Relaxed structures from a DFT study of the etch step (*O)2SiF(OH) + HCl(g) → (*O)2SiClF + H2O(g) (HCl replacing OH) on α-quartz SiO2(0001) with 9.7 geminal silanols per nm²

They can include metastable forms, forms that only their symmetry keeps from distorting, and reference structures, such as a clean host or a free molecule. Many lattices were held, and may come from another functional. Learned potentials proposed many of the starting structures, and made any amorphous part.

A slab (1 Cl, 1 F, 28 H, 83 O and 35 Si atoms), relaxed in r2SCAN+rVV10 with the first 56 atoms held:
148
Lattice="12.8783 0 0 -6.4392 11.153 0 0 0 25" pbc="T T F"
O 4.898 0.035 6
H 0.004 0.703 6.009
O 0.299 1.628 6
H 8.283 2.296 6.009
O 8.578 3.221 6
H 3.683 3.89 6.009
O 3.978 4.815 6
H -0.916 5.483 6.009
O -0.621 6.408 6
H 7.363 7.076 6.009
O 7.658 8.001 6
H 2.764 8.669 6.009
O 3.058 9.595 6
H -1.836 10.263 6.009
H 6.634 0.006 6.192
H 2.035 1.599 6.192
H 10.314 3.192 6.192
H 5.714 4.786 6.192
H 1.115 6.379 6.192
H -3.484 7.972 6.192
H 4.794 9.565 6.192
O 7.541 0.274 6.441
O 2.942 1.867 6.441
O -1.658 3.46 6.441
O 6.621 5.053 6.441
O 2.022 6.647 6.441
O -2.578 8.24 6.441
O 5.701 9.833 6.441
Si 4.106 0.968 7.098
Si -0.493 2.562 7.098
Si 7.786 4.155 7.098
Si 3.187 5.748 7.098
Si -1.413 7.341 7.098
Si 6.866 8.935 7.098
Si 2.267 10.528 7.098
O 9.677 0.513 7.697
O 5.077 2.107 7.697
O 0.478 3.7 7.697
O 8.757 5.293 7.697
O 4.157 6.887 7.697
O -0.442 8.48 7.697
O -5.042 10.073 7.697
O -0.869 1.538 8.291
O 7.41 3.131 8.291
O 2.81 4.724 8.291
O -1.789 6.317 8.291
O 6.49 7.911 8.291
O 1.891 9.504 8.291
O -2.709 11.097 8.291
Si 10.744 0.739 8.89
Si 6.144 2.333 8.89
Si 1.545 3.926 8.89
Si -3.054 5.519 8.89
Si 5.225 7.113 8.89
Si 0.625 8.706 8.89
Si -3.974 10.299 8.89
O 6.627 0.909 9.473
O 2.029 2.519 9.515
O 10.291 4.1 9.493
O 5.691 5.687 9.477
O 1.096 7.286 9.483
O -3.496 8.885 9.493
O 4.81 10.471 9.457
O 10.059 1.564 10.092
O 5.463 3.158 10.099
O 0.852 4.77 10.089
O 9.151 6.369 10.098
O 4.539 7.944 10.091
O -0.061 9.534 10.094
O -4.657 11.135 10.093
Si 1.733 1.47 10.712
Si 10.006 3.057 10.697
Si 5.415 4.657 10.69
Si 0.823 6.262 10.702
Si -3.766 7.861 10.715
Si 4.495 9.449 10.667
Si -0.111 11.033 10.682
O 4.859 0.097 11.315
O 8.534 3.248 11.336
O 3.024 9.701 11.275
O 0.265 1.676 11.352
O 3.957 4.848 11.358
O -0.609 6.501 11.411
O 7.669 8.099 11.407
O 7.434 0.106 11.838
O -1.746 3.285 11.834
O 6.556 4.902 11.807
O 1.976 6.497 11.812
O -2.625 8.107 11.841
O 5.604 9.67 11.822
O 2.847 1.664 11.876
Si 2.339 10.598 12.433
Si 4.166 0.963 12.488
Si -0.447 2.586 12.486
Si 7.848 4.193 12.456
Si 3.263 5.793 12.473
Si -1.333 7.425 12.529
Si 6.898 9.007 12.506
O 9.804 0.577 12.938
O 8.953 5.26 12.942
O 5.22 2.048 13.039
O 0.623 3.688 12.986
O 4.346 6.867 12.981
O -4.978 10.155 13.049
O -0.297 8.523 13.097
O 3.764 0.024 13.748
O 1.976 9.68 13.709
O -0.876 1.732 13.786
O 7.388 3.372 13.767
O 2.795 4.956 13.777
O -1.817 6.566 13.81
O 6.471 8.146 13.802
Si 10.718 0.857 14.259
Si 6.167 2.452 14.294
Si 1.537 4.07 14.265
Si -3.054 5.627 14.259
Si 5.243 7.214 14.29
Si 0.74 8.834 14.308
Si -3.971 10.386 14.28
O 4.907 10.704 14.937
O 6.951 1.244 15.021
O 2.29 2.827 14.99
O -2.314 4.397 14.998
O 6.028 5.96 14.958
O 1.428 7.538 14.989
H -3.876 8.149 15.032
O -3.495 9.066 15.07
H 6.607 0.346 15.229
H 10.174 3.507 15.159
H 5.616 5.098 15.181
H 7.886 6.268 15.214
O 8.835 6.514 15.222
H 0.993 6.675 15.16
H 4.468 9.864 15.155
F 1.749 0.18 15.34
H 8.869 1.611 15.277
O 9.825 1.806 15.255
H 1.825 2.032 15.285
H 4.292 3.18 15.289
O 5.249 3.36 15.302
H -0.344 4.777 15.271
O 0.614 4.966 15.275
H 3.341 7.81 15.306
O 4.291 8.032 15.33
O 0.031 9.816 15.399
H -0.478 9.432 16.139
H -2.665 8.893 16.504
Cl -1.887 8.654 17.55

A slab (1 Cl, 1 F, 28 H, 83 O and 35 Si atoms), relaxed in r2SCAN+rVV10 with the first 56 atoms held:
148
Lattice="12.8783 0 0 -6.4392 11.153 0 0 0 25" pbc="T T F"
O 4.898 0.035 6
H 0.004 0.703 6.009
O 0.299 1.628 6
H 8.283 2.296 6.009
O 8.578 3.221 6
H 3.683 3.89 6.009
O 3.978 4.815 6
H -0.916 5.483 6.009
O -0.621 6.408 6
H 7.363 7.076 6.009
O 7.658 8.001 6
H 2.764 8.669 6.009
O 3.058 9.595 6
H -1.836 10.263 6.009
H 6.634 0.006 6.192
H 2.035 1.599 6.192
H 10.314 3.192 6.192
H 5.714 4.786 6.192
H 1.115 6.379 6.192
H -3.484 7.972 6.192
H 4.794 9.565 6.192
O 7.541 0.274 6.441
O 2.942 1.867 6.441
O -1.658 3.46 6.441
O 6.621 5.053 6.441
O 2.022 6.647 6.441
O -2.578 8.24 6.441
O 5.701 9.833 6.441
Si 4.106 0.968 7.098
Si -0.493 2.562 7.098
Si 7.786 4.155 7.098
Si 3.187 5.748 7.098
Si -1.413 7.341 7.098
Si 6.866 8.935 7.098
Si 2.267 10.528 7.098
O 9.677 0.513 7.697
O 5.077 2.107 7.697
O 0.478 3.7 7.697
O 8.757 5.293 7.697
O 4.157 6.887 7.697
O -0.442 8.48 7.697
O -5.042 10.073 7.697
O -0.869 1.538 8.291
O 7.41 3.131 8.291
O 2.81 4.724 8.291
O -1.789 6.317 8.291
O 6.49 7.911 8.291
O 1.891 9.504 8.291
O -2.709 11.097 8.291
Si 10.744 0.739 8.89
Si 6.144 2.333 8.89
Si 1.545 3.926 8.89
Si -3.054 5.519 8.89
Si 5.225 7.113 8.89
Si 0.625 8.706 8.89
Si -3.974 10.299 8.89
O 6.621 0.905 9.465
O 2.025 2.516 9.513
O 10.298 4.102 9.49
O 5.677 5.683 9.478
O 1.09 7.275 9.456
O -3.52 8.874 9.484
O 4.796 10.472 9.472
O 10.087 1.574 10.105
O 5.461 3.156 10.102
O 0.869 4.757 10.098
O 9.131 6.352 10.089
O 4.553 7.952 10.097
O -0.047 9.53 10.1
O -4.638 11.142 10.104
Si 1.774 1.478 10.731
Si 10.065 3.069 10.714
Si 5.422 4.656 10.697
Si 0.831 6.257 10.68
Si -3.782 7.843 10.701
Si 4.533 9.451 10.697
Si -0.079 11.031 10.681
O 4.916 0.077 11.371
O 0.343 1.692 11.444
O 8.605 3.251 11.393
O 3.981 4.858 11.406
O -0.614 6.449 11.373
O 7.659 8.043 11.412
O 3.082 9.686 11.366
O 7.489 0.13 11.804
O 2.944 1.689 11.837
O -1.647 3.33 11.804
O 6.589 4.896 11.786
O 1.991 6.534 11.77
O -2.612 8.08 11.789
O 5.675 9.685 11.816
Si 4.236 1.006 12.5
Si -0.387 2.631 12.545
Si 7.881 4.219 12.463
Si 3.277 5.863 12.463
Si -1.323 7.402 12.467
Si 6.943 8.985 12.523
Si 2.364 10.63 12.463
O 8.962 5.317 12.936
O 4.362 6.951 12.941
O 9.804 0.622 12.973
O 5.301 2.094 13.031
O -0.243 8.496 12.957
O 0.688 3.712 13.09
O -4.845 10.019 13.072
O 3.866 0.103 13.816
O -0.94 1.848 13.834
O 7.409 3.454 13.807
O 2.783 5.137 13.819
O -1.779 6.58 13.786
O 6.465 8.179 13.835
O 1.914 9.776 13.764
F 1.592 0.98 14.169
Si -3.041 5.676 14.246
Si 10.695 0.937 14.302
Si 6.172 2.55 14.321
Si 5.21 7.274 14.291
Si 0.611 8.957 14.255
Si -4.055 10.695 14.311
Si 1.539 4.255 14.357
H -1.109 10.33 14.527
O -3.147 9.006 14.615
H -3.675 8.173 14.836
O -2.349 4.46 15.038
O 5.968 6.024 14.987
O 4.892 10.798 14.998
O 6.951 1.368 15.113
O -0.412 9.946 15.098
H 1.959 2.241 15.205
H 10.15 3.56 15.183
O 0.555 5.221 15.239
H 5.558 5.158 15.198
H 7.926 6.42 15.206
O 8.881 6.635 15.185
O 1.227 7.801 15.188
H 4.471 9.938 15.17
H 6.582 0.491 15.327
H 8.829 1.686 15.318
O 9.785 1.883 15.287
O 2.286 3.154 15.286
H 4.247 3.287 15.3
O 5.212 3.449 15.287
H -0.384 4.96 15.263
H 0.851 6.893 15.268
H 3.29 7.93 15.29
O 4.245 8.118 15.3
H -2.499 9.079 15.335
Cl -4.454 10.661 16.352

A slab (1 Cl, 1 F, 28 H, 83 O and 35 Si atoms), relaxed in r2SCAN+rVV10 with the first 56 atoms held:
148
Lattice="12.8783 0 0 -6.4392 11.153 0 0 0 25" pbc="T T F"
O 4.898 0.035 6
H 0.004 0.703 6.009
O 0.299 1.628 6
H 8.283 2.296 6.009
O 8.578 3.221 6
H 3.683 3.89 6.009
O 3.978 4.815 6
H -0.916 5.483 6.009
O -0.621 6.408 6
H 7.363 7.076 6.009
O 7.658 8.001 6
H 2.764 8.669 6.009
O 3.058 9.595 6
H -1.836 10.263 6.009
H 6.634 0.006 6.192
H 2.035 1.599 6.192
H 10.314 3.192 6.192
H 5.714 4.786 6.192
H 1.115 6.379 6.192
H -3.484 7.972 6.192
H 4.794 9.565 6.192
O 7.541 0.274 6.441
O 2.942 1.867 6.441
O -1.658 3.46 6.441
O 6.621 5.053 6.441
O 2.022 6.647 6.441
O -2.578 8.24 6.441
O 5.701 9.833 6.441
Si 4.106 0.968 7.098
Si -0.493 2.562 7.098
Si 7.786 4.155 7.098
Si 3.187 5.748 7.098
Si -1.413 7.341 7.098
Si 6.866 8.935 7.098
Si 2.267 10.528 7.098
O 9.677 0.513 7.697
O 5.077 2.107 7.697
O 0.478 3.7 7.697
O 8.757 5.293 7.697
O 4.157 6.887 7.697
O -0.442 8.48 7.697
O -5.042 10.073 7.697
O -0.869 1.538 8.291
O 7.41 3.131 8.291
O 2.81 4.724 8.291
O -1.789 6.317 8.291
O 6.49 7.911 8.291
O 1.891 9.504 8.291
O -2.709 11.097 8.291
Si 10.744 0.739 8.89
Si 6.144 2.333 8.89
Si 1.545 3.926 8.89
Si -3.054 5.519 8.89
Si 5.225 7.113 8.89
Si 0.625 8.706 8.89
Si -3.974 10.299 8.89
O 6.614 0.906 9.477
O 2.033 2.509 9.484
O 10.301 4.105 9.496
O 5.713 5.698 9.491
O 1.096 7.281 9.473
O -3.49 8.886 9.492
O 4.782 10.468 9.471
O 10.063 1.574 10.092
O 5.472 3.163 10.099
O 0.862 4.761 10.096
O 9.148 6.367 10.099
O 4.524 7.942 10.085
O -0.063 9.53 10.096
O -4.655 11.132 10.094
Si 1.733 1.475 10.688
Si 10.027 3.065 10.706
Si 5.433 4.66 10.698
Si 0.826 6.26 10.694
Si -3.764 7.861 10.714
Si 4.472 9.439 10.678
Si -0.117 11.028 10.686
O 4.853 0.084 11.33
O 0.27 1.683 11.329
O 3.966 4.86 11.345
O 3.006 9.67 11.312
O 8.569 3.278 11.366
O -0.613 6.485 11.391
O 7.671 8.115 11.398
O 7.431 0.109 11.835
O 2.853 1.697 11.84
O -1.715 3.288 11.836
O 6.562 4.884 11.835
O 1.979 6.504 11.801
O -2.625 8.093 11.843
O 5.589 9.662 11.821
Si 4.161 0.997 12.466
Si -0.425 2.573 12.489
Si 7.853 4.184 12.501
Si 3.276 5.812 12.454
Si -1.337 7.395 12.52
Si 6.889 9.007 12.5
Si 2.316 10.586 12.456
O 9.798 0.554 12.951
O 5.222 2.07 13.016
O 0.668 3.642 13.012
O 8.918 5.268 13.045
O 4.362 6.885 12.957
O -5.008 10.191 13.023
O -0.297 8.491 13.085
O 3.706 0.11 13.755
O -0.844 1.663 13.752
O 7.409 3.304 13.78
O 2.822 4.977 13.761
O -1.805 6.517 13.79
O 6.485 8.139 13.793
O 1.92 9.712 13.755
Si 10.76 0.79 14.244
Si 6.164 2.414 14.295
Si 1.586 4.076 14.27
Si -2.934 5.472 14.286
Si 5.265 7.195 14.275
Si 0.72 8.791 14.318
Si -4.072 10.546 14.269
O -2.029 4.207 14.753
O 6.036 5.934 14.932
O 1.481 7.491 14.919
O 4.952 10.627 14.893
O 6.907 1.159 14.992
O 2.385 2.877 15.025
H 10.428 3.379 15.081
H 1.024 6.65 15.136
H 4.511 9.789 15.124
F 1.572 0.374 15.239
H -0.318 4.737 15.186
H 5.615 5.083 15.167
H 6.507 0.309 15.262
H 8.953 1.582 15.307
O 9.913 1.732 15.291
H 1.915 2.092 15.336
H 4.298 3.156 15.293
O 5.26 3.314 15.319
O 0.638 4.939 15.284
H 3.352 7.786 15.268
O 4.304 8.003 15.322
Cl -3.583 8.98 15.417
H 8.177 6.175 15.47
O -0.055 9.652 15.467
O 9.123 5.994 15.589
H -0.613 9.103 16.05
H -2.124 7.03 16.616
O -1.251 7.428 16.751
H -0.8 6.863 17.385

A slab (1 Cl, 1 F, 28 H, 83 O and 35 Si atoms), relaxed in r2SCAN+rVV10 with the first 56 atoms held:
148
Lattice="12.8783 0 0 -6.4392 11.153 0 0 0 25" pbc="T T F"
O 4.898 0.035 6
H 0.004 0.703 6.009
O 0.299 1.628 6
H 8.283 2.296 6.009
O 8.578 3.221 6
H 3.683 3.89 6.009
O 3.978 4.815 6
H -0.916 5.483 6.009
O -0.621 6.408 6
H 7.363 7.076 6.009
O 7.658 8.001 6
H 2.764 8.669 6.009
O 3.058 9.595 6
H -1.836 10.263 6.009
H 6.634 0.006 6.192
H 2.035 1.599 6.192
H 10.314 3.192 6.192
H 5.714 4.786 6.192
H 1.115 6.379 6.192
H -3.484 7.972 6.192
H 4.794 9.565 6.192
O 7.541 0.274 6.441
O 2.942 1.867 6.441
O -1.658 3.46 6.441
O 6.621 5.053 6.441
O 2.022 6.647 6.441
O -2.578 8.24 6.441
O 5.701 9.833 6.441
Si 4.106 0.968 7.098
Si -0.493 2.562 7.098
Si 7.786 4.155 7.098
Si 3.187 5.748 7.098
Si -1.413 7.341 7.098
Si 6.866 8.935 7.098
Si 2.267 10.528 7.098
O 9.677 0.513 7.697
O 5.077 2.107 7.697
O 0.478 3.7 7.697
O 8.757 5.293 7.697
O 4.157 6.887 7.697
O -0.442 8.48 7.697
O -5.042 10.073 7.697
O -0.869 1.538 8.291
O 7.41 3.131 8.291
O 2.81 4.724 8.291
O -1.789 6.317 8.291
O 6.49 7.911 8.291
O 1.891 9.504 8.291
O -2.709 11.097 8.291
Si 10.744 0.739 8.89
Si 6.144 2.333 8.89
Si 1.545 3.926 8.89
Si -3.054 5.519 8.89
Si 5.225 7.113 8.89
Si 0.625 8.706 8.89
Si -3.974 10.299 8.89
O 6.626 0.908 9.472
O 2.03 2.519 9.514
O 10.292 4.101 9.494
O 5.691 5.687 9.476
O 1.095 7.285 9.482
O -3.496 8.885 9.492
O 4.809 10.471 9.459
O 10.058 1.564 10.092
O 5.464 3.158 10.099
O 0.852 4.769 10.089
O 9.15 6.369 10.098
O 4.539 7.944 10.09
O -0.061 9.533 10.095
O -4.656 11.135 10.093
Si 1.734 1.471 10.711
Si 10.007 3.057 10.698
Si 5.416 4.657 10.689
Si 0.822 6.261 10.701
Si -3.766 7.862 10.714
Si 4.495 9.448 10.668
Si -0.112 11.033 10.682
O 4.859 0.095 11.315
O 8.535 3.249 11.336
O 3.024 9.699 11.275
O 0.266 1.678 11.351
O 3.959 4.848 11.359
O -0.61 6.5 11.411
O 7.669 8.103 11.406
O 7.434 0.108 11.836
O -1.745 3.284 11.835
O 6.558 4.904 11.806
O 1.975 6.495 11.811
O -2.624 8.108 11.839
O 5.602 9.67 11.823
O 2.849 1.665 11.875
Si 2.339 10.6 12.431
Si 4.166 0.962 12.487
Si -0.445 2.586 12.487
Si 7.849 4.194 12.456
Si 3.262 5.793 12.472
Si -1.333 7.427 12.527
Si 6.898 9.01 12.507
O 9.805 0.577 12.934
O 8.953 5.262 12.942
O 5.222 2.046 13.039
O 0.623 3.689 12.988
O 4.343 6.87 12.979
O -0.293 8.523 13.091
O -4.981 10.159 13.054
O 3.764 0.023 13.748
O 1.976 9.684 13.709
O -0.874 1.729 13.785
O 7.387 3.373 13.766
O 2.796 4.959 13.778
O -1.816 6.571 13.81
O 6.472 8.145 13.801
Si 10.717 0.859 14.257
Si 6.167 2.451 14.293
Si 1.538 4.072 14.267
Si -3.052 5.629 14.258
Si 5.243 7.213 14.287
Si 0.742 8.835 14.306
Si -3.972 10.388 14.284
O 4.899 10.707 14.943
O 6.953 1.244 15.019
O 2.292 2.831 14.993
O -2.307 4.399 14.991
O 6.024 5.958 14.954
O 1.431 7.54 14.986
H -3.881 8.152 15.033
O -3.497 9.067 15.074
H 4.464 9.861 15.147
H 6.608 0.348 15.232
O 9.826 1.816 15.247
H 10.182 3.508 15.153
H 5.612 5.096 15.176
H 7.887 6.265 15.215
O 8.836 6.511 15.224
H 0.995 6.676 15.156
F 1.752 0.184 15.345
H 8.87 1.62 15.274
H 1.831 2.035 15.291
H 4.292 3.177 15.29
O 5.249 3.36 15.301
H -0.344 4.783 15.267
O 0.615 4.969 15.275
H 3.342 7.812 15.304
O 4.293 8.033 15.328
O 0.028 9.813 15.398
H -0.468 9.419 16.14
H -2.642 8.845 16.5
Cl -1.853 8.559 17.523

A slab (1 Cl, 1 F, 28 H, 83 O and 35 Si atoms), relaxed in r2SCAN+rVV10 with the first 56 atoms held:
148
Lattice="12.8783 0 0 -6.4392 11.153 0 0 0 25" pbc="T T F"
O 4.898 0.035 6
H 0.004 0.703 6.009
O 0.299 1.628 6
H 8.283 2.296 6.009
O 8.578 3.221 6
H 3.683 3.89 6.009
O 3.978 4.815 6
H -0.916 5.483 6.009
O -0.621 6.408 6
H 7.363 7.076 6.009
O 7.658 8.001 6
H 2.764 8.669 6.009
O 3.058 9.595 6
H -1.836 10.263 6.009
H 6.634 0.006 6.192
H 2.035 1.599 6.192
H 10.314 3.192 6.192
H 5.714 4.786 6.192
H 1.115 6.379 6.192
H -3.484 7.972 6.192
H 4.794 9.565 6.192
O 7.541 0.274 6.441
O 2.942 1.867 6.441
O -1.658 3.46 6.441
O 6.621 5.053 6.441
O 2.022 6.647 6.441
O -2.578 8.24 6.441
O 5.701 9.833 6.441
Si 4.106 0.968 7.098
Si -0.493 2.562 7.098
Si 7.786 4.155 7.098
Si 3.187 5.748 7.098
Si -1.413 7.341 7.098
Si 6.866 8.935 7.098
Si 2.267 10.528 7.098
O 9.677 0.513 7.697
O 5.077 2.107 7.697
O 0.478 3.7 7.697
O 8.757 5.293 7.697
O 4.157 6.887 7.697
O -0.442 8.48 7.697
O -5.042 10.073 7.697
O -0.869 1.538 8.291
O 7.41 3.131 8.291
O 2.81 4.724 8.291
O -1.789 6.317 8.291
O 6.49 7.911 8.291
O 1.891 9.504 8.291
O -2.709 11.097 8.291
Si 10.744 0.739 8.89
Si 6.144 2.333 8.89
Si 1.545 3.926 8.89
Si -3.054 5.519 8.89
Si 5.225 7.113 8.89
Si 0.625 8.706 8.89
Si -3.974 10.299 8.89
O 6.636 0.91 9.466
O 2.021 2.508 9.491
O 10.299 4.104 9.496
O 5.694 5.688 9.48
O 1.104 7.287 9.482
O -3.499 8.882 9.487
O 4.788 10.475 9.485
O 10.055 1.572 10.088
O 5.461 3.158 10.096
O 0.865 4.762 10.094
O 9.141 6.365 10.094
O 4.549 7.948 10.097
O -0.064 9.534 10.091
O -4.656 11.133 10.096
Si 1.732 1.474 10.7
Si 10.011 3.062 10.7
Si 5.412 4.656 10.69
Si 0.828 6.257 10.696
Si -3.771 7.858 10.707
Si 4.505 9.445 10.698
Si -0.103 11.035 10.675
O 4.868 0.115 11.305
O 8.545 3.271 11.349
O 3.951 4.853 11.35
O 3.042 9.662 11.349
O 0.271 1.685 11.355
O -0.623 6.472 11.37
O 7.67 8.098 11.407
O 7.45 0.105 11.823
O 2.858 1.699 11.844
O -1.743 3.284 11.84
O 6.544 4.894 11.82
O 1.968 6.491 11.821
O -2.623 8.095 11.824
O 5.633 9.682 11.833
Si 4.182 1.017 12.455
Si -0.442 2.59 12.494
Si 7.843 4.201 12.47
Si 3.262 5.79 12.475
Si -1.332 7.399 12.492
Si 6.926 9.013 12.52
Si 2.331 10.596 12.465
O 9.805 0.574 12.952
O 5.24 2.111 12.982
O 0.616 3.698 13.002
O 8.916 5.297 12.972
O 4.351 6.86 12.983
O -0.27 8.486 13.025
O -4.923 10.135 13.069
O 3.792 0.115 13.741
O -0.868 1.723 13.787
O 7.407 3.367 13.783
O 2.807 4.945 13.777
O -1.792 6.536 13.778
O 6.484 8.146 13.808
O 1.917 9.742 13.775
Si 10.73 0.848 14.266
Si 6.162 2.457 14.272
Si 1.546 4.065 14.275
Si -3.023 5.606 14.253
Si 5.253 7.214 14.288
Si 0.684 8.833 14.29
Si -3.879 10.381 14.273
O 4.917 10.697 14.947
O 6.905 1.209 14.978
O 2.298 2.805 14.976
O -2.286 4.356 14.953
O 6.039 5.967 14.968
O 1.429 7.566 14.969
O -3.211 9.095 14.962
H 10.192 3.474 15.136
H -3.655 8.237 15.115
H 6.508 0.335 15.178
H 5.622 5.106 15.183
H 0.994 6.717 15.198
H 4.485 9.85 15.153
H 8.886 1.599 15.289
O 9.839 1.798 15.268
H 1.83 2.021 15.29
H 4.291 3.171 15.283
O 5.247 3.356 15.291
H -0.304 4.785 15.328
O 0.654 4.961 15.308
H 7.97 6.286 15.288
O 8.931 6.477 15.308
H 3.341 7.829 15.281
O 4.294 8.037 15.32
O -0.184 9.747 15.334
F 1.803 0.098 15.374
H -1.09 9.445 15.509
H -2.644 6.828 16.843
Cl -1.469 7.115 17.292

A slab (1 Cl, 1 F, 28 H, 83 O and 35 Si atoms), relaxed in r2SCAN+rVV10 with the first 56 atoms held:
148
Lattice="12.8783 0 0 -6.4392 11.153 0 0 0 25" pbc="T T F"
O 4.898 0.035 6
H 0.004 0.703 6.009
O 0.299 1.628 6
H 8.283 2.296 6.009
O 8.578 3.221 6
H 3.683 3.89 6.009
O 3.978 4.815 6
H -0.916 5.483 6.009
O -0.621 6.408 6
H 7.363 7.076 6.009
O 7.658 8.001 6
H 2.764 8.669 6.009
O 3.058 9.595 6
H -1.836 10.263 6.009
H 6.634 0.006 6.192
H 2.035 1.599 6.192
H 10.314 3.192 6.192
H 5.714 4.786 6.192
H 1.115 6.379 6.192
H -3.484 7.972 6.192
H 4.794 9.565 6.192
O 7.541 0.274 6.441
O 2.942 1.867 6.441
O -1.658 3.46 6.441
O 6.621 5.053 6.441
O 2.022 6.647 6.441
O -2.578 8.24 6.441
O 5.701 9.833 6.441
Si 4.106 0.968 7.098
Si -0.493 2.562 7.098
Si 7.786 4.155 7.098
Si 3.187 5.748 7.098
Si -1.413 7.341 7.098
Si 6.866 8.935 7.098
Si 2.267 10.528 7.098
O 9.677 0.513 7.697
O 5.077 2.107 7.697
O 0.478 3.7 7.697
O 8.757 5.293 7.697
O 4.157 6.887 7.697
O -0.442 8.48 7.697
O -5.042 10.073 7.697
O -0.869 1.538 8.291
O 7.41 3.131 8.291
O 2.81 4.724 8.291
O -1.789 6.317 8.291
O 6.49 7.911 8.291
O 1.891 9.504 8.291
O -2.709 11.097 8.291
Si 10.744 0.739 8.89
Si 6.144 2.333 8.89
Si 1.545 3.926 8.89
Si -3.054 5.519 8.89
Si 5.225 7.113 8.89
Si 0.625 8.706 8.89
Si -3.974 10.299 8.89
O 6.62 0.906 9.473
O 2.034 2.519 9.512
O 10.291 4.104 9.499
O 5.704 5.693 9.48
O 1.118 7.284 9.461
O -3.492 8.888 9.503
O 4.803 10.476 9.475
O 10.051 1.576 10.089
O 5.473 3.165 10.102
O 0.842 4.764 10.081
O 9.147 6.368 10.098
O 4.526 7.943 10.082
O -0.06 9.526 10.098
O -4.662 11.135 10.088
Si 1.73 1.469 10.704
Si 10.005 3.066 10.708
Si 5.424 4.665 10.695
Si 0.813 6.262 10.673
Si -3.783 7.859 10.717
Si 4.475 9.441 10.671
Si -0.118 11.028 10.68
O 4.845 0.077 11.303
O 0.26 1.676 11.336
O 3.959 4.869 11.348
O -0.638 6.53 11.328
O 2.996 9.687 11.264
O 8.555 3.293 11.384
O 7.642 8.101 11.384
O 7.422 0.107 11.839
O -1.737 3.289 11.839
O 6.556 4.915 11.822
O 1.934 6.478 11.814
O 5.567 9.647 11.843
O 2.84 1.656 11.873
O -2.664 8.087 11.871
Si 2.322 10.584 12.43
Si 4.155 0.943 12.478
Si -0.442 2.578 12.482
Si 7.835 4.214 12.509
Si 3.247 5.806 12.459
Si -1.338 7.405 12.493
Si 6.864 8.971 12.51
O 9.806 0.545 12.933
O 5.218 2.012 13.034
O 0.633 3.673 12.985
O 4.28 6.93 12.954
O 8.907 5.295 13.053
O -0.312 8.507 13.073
O -5.024 10.133 13.057
O -1.741 6.472 13.747
O 1.951 9.668 13.705
O -2.699 11.146 13.73
O -0.867 1.706 13.77
O 7.358 3.35 13.782
O 2.809 4.949 13.763
O 6.468 8.077 13.791
Si 10.731 0.826 14.246
Si 6.154 2.408 14.301
Si 1.562 4.051 14.253
Si -2.968 5.568 14.289
Si 5.202 7.184 14.277
Si 0.722 8.804 14.291
Si -4.002 10.376 14.266
O 5.849 5.871 14.918
O 4.916 10.687 14.943
O 6.974 1.194 14.988
O 2.318 2.798 14.963
O -2.225 4.314 14.983
O 1.408 7.51 14.972
H -3.941 8.147 14.999
H 10.249 3.424 15.138
H 0.984 6.639 15.133
O -3.532 9.042 15.053
H 4.503 9.82 15.122
H 6.614 0.316 15.234
H 8.881 1.603 15.249
O 9.84 1.79 15.236
H 5.415 5.033 15.154
F 1.743 0.166 15.346
H 1.845 2.013 15.27
H 4.247 3.049 15.282
O 5.202 3.236 15.339
H -0.313 4.719 15.265
O 0.642 4.925 15.285
H 3.346 7.847 15.318
O 4.293 8.076 15.308
O 9.03 6.433 15.371
O -0.004 9.764 15.397
H -0.469 9.342 16.138
H -3.559 6.395 16.29
H -2.673 8.786 16.393
Cl -1.949 8.346 17.428
